Relaxed crystal structures

PbMgI4 (P2/m), relaxed in r2SCAN+rVV10:
{"group": "P2/m", "cell": {"a": 6.92, "b": 4.307, "c": 7.752, "beta": 91.33}, "sites": [["Pb", "1a", 0, 0, 0], ["Mg", "1f", 0, 0.5, 0.5], ["I", "2m", 0.2424, 0, 0.3571], ["I", "2n", 0.2628, 0.5, 0.8072]]}

PbTb2I2 (P-3m1), relaxed in r2SCAN+rVV10:
{"group": "P-3m1", "cell": {"a": 4.39, "c": 10.662}, "sites": [["Pb", "1a", 0, 0, 0], ["Tb", "2d", "1/3", "2/3", 0.1595], ["I", "2d", "1/3", "2/3", 0.6609]]}

PbLaO2Cl (I4mm), relaxed in r2SCAN+rVV10:
{"group": "I4mm", "cell": {"a": 4.039, "c": 12.409}, "sites": [["Pb", "2a", 0, 0, 0], ["La", "2a", 0, 0, 0.3087], ["O", "4b", 0, 0.5, 0.4036], ["Cl", "2a", 0, 0, 0.6828]]}

PbBi2Se4 (R-3m), relaxed in r2SCAN+rVV10:
{"group": "R-3m", "cell": {"a": 4.193, "c": 39.977}, "sites": [["Pb", "3a", 0, 0, 0], ["Bi", "6c", 0, 0, 0.4275], ["Se", "6c", 0, 0, 0.1321], ["Se", "6c", 0, 0, 0.2872]]}

PbAc2I2 (P-3m1), relaxed in r2SCAN+rVV10:
{"group": "P-3m1", "cell": {"a": 4.842, "c": 10.921}, "sites": [["Pb", "1a", 0, 0, 0], ["Ac", "2d", "1/3", "2/3", 0.1687], ["I", "2d", "1/3", "2/3", 0.6484]]}
